Relaxed structures: P63/mmc La(0001) on Fd-3m LaMg2(111)

3 cells of La(0001) on 1 of LaMg2(111), with [01-10] along [10-1]; the film is strained by −4.7% and −4.7% in the plane and +7.6% along its normal. The learned potential PET-MAD placed the film on the substrate, for up to three pairs of terminations. DFT then relaxed up to 6 Å on each side of the interface, with the rest of the substrate held and the rest of the film rigid, and the same atoms of each slab alone.

The interface (La18Mg12), relaxed in r2SCAN+rVV10:
30
Lattice="6.1934 0 0 -3.0967 5.3637 0 0 0 38.4" pbc="T T F"
La 3.088 5.355 6.846
Mg -0.007 3.571 7.17
La 3.099 1.789 7.941
Mg 0.001 1.787 9.783
Mg -1.55 4.466 9.788
Mg 1.547 4.468 9.783
La 3.097 1.788 11.667
Mg 0 0 12.299
La 0 3.576 12.931
Mg 1.548 0.894 14.828
Mg 4.645 0.894 14.828
Mg 3.097 3.576 14.828
La 0 3.573 16.698
Mg 3.091 1.787 17.365
La 3.078 5.359 17.981
Mg -1.56 2.701 19.866
Mg 1.512 2.699 19.861
Mg -0.024 5.363 19.868
La -0.015 0.027 21.871
La 2.981 1.85 22.903
La 0.013 3.57 22.932
La 4.67 1.005 25.527
La -1.615 4.629 25.498
La 1.502 2.823 25.725
La 0.613 1.137 28.679
La 3.709 2.925 28.679
La 0.613 4.713 28.679
La 2.674 1.136 31.683
La -0.423 2.924 31.683
La 2.674 4.712 31.683

The strained slab of P63/mmc La(0001) alone (La12), relaxed in r2SCAN+rVV10:
12
Lattice="6.1934 0 0 -3.0967 5.3637 0 0 0 23.04" pbc="T T F"
La 4.252 2.629 6.899
La 1.394 0.786 7.209
La 1.166 4.202 7.362
La 5.383 0.948 10.021
La 2.366 2.576 10.144
La -0.957 4.392 10.135
La 1.243 0.936 13.244
La 4.34 2.724 13.244
La 1.243 4.512 13.244
La 3.304 0.935 16.248
La 0.207 2.723 16.248
La 3.304 4.511 16.248

The interface (La18Mg12), relaxed in r2SCAN+rVV10:
30
Lattice="6.1934 0 0 -3.0967 5.3637 0 0 0 38.4" pbc="T T F"
Mg 1.529 2.679 6.98
Mg 4.638 2.681 6.982
Mg -0.012 5.352 6.984
La 3.082 5.359 8.772
Mg -0.005 3.571 9.428
La 3.091 1.791 9.981
Mg 0 1.788 11.904
Mg -1.548 4.47 11.904
Mg 1.548 4.47 11.904
La 3.097 1.788 13.8
Mg 0 0 14.432
La -0.012 3.571 15.052
Mg 1.542 0.906 16.959
Mg 4.62 0.896 16.952
Mg 3.088 3.563 16.959
La -0.01 3.585 18.925
Mg 3.084 1.794 19.56
La 6.158 0.007 19.958
La -1.133 2.001 22.469
La 1.918 3.33 22.51
La -0.76 5.321 22.464
La 3.103 5.347 25.211
La 3.127 1.741 25.677
La -0.032 3.579 25.71
La 5.103 1.68 28.579
La 2.007 3.468 28.579
La -1.09 5.256 28.579
La 0.971 1.679 31.584
La 4.068 3.467 31.584
La 0.971 5.254 31.584
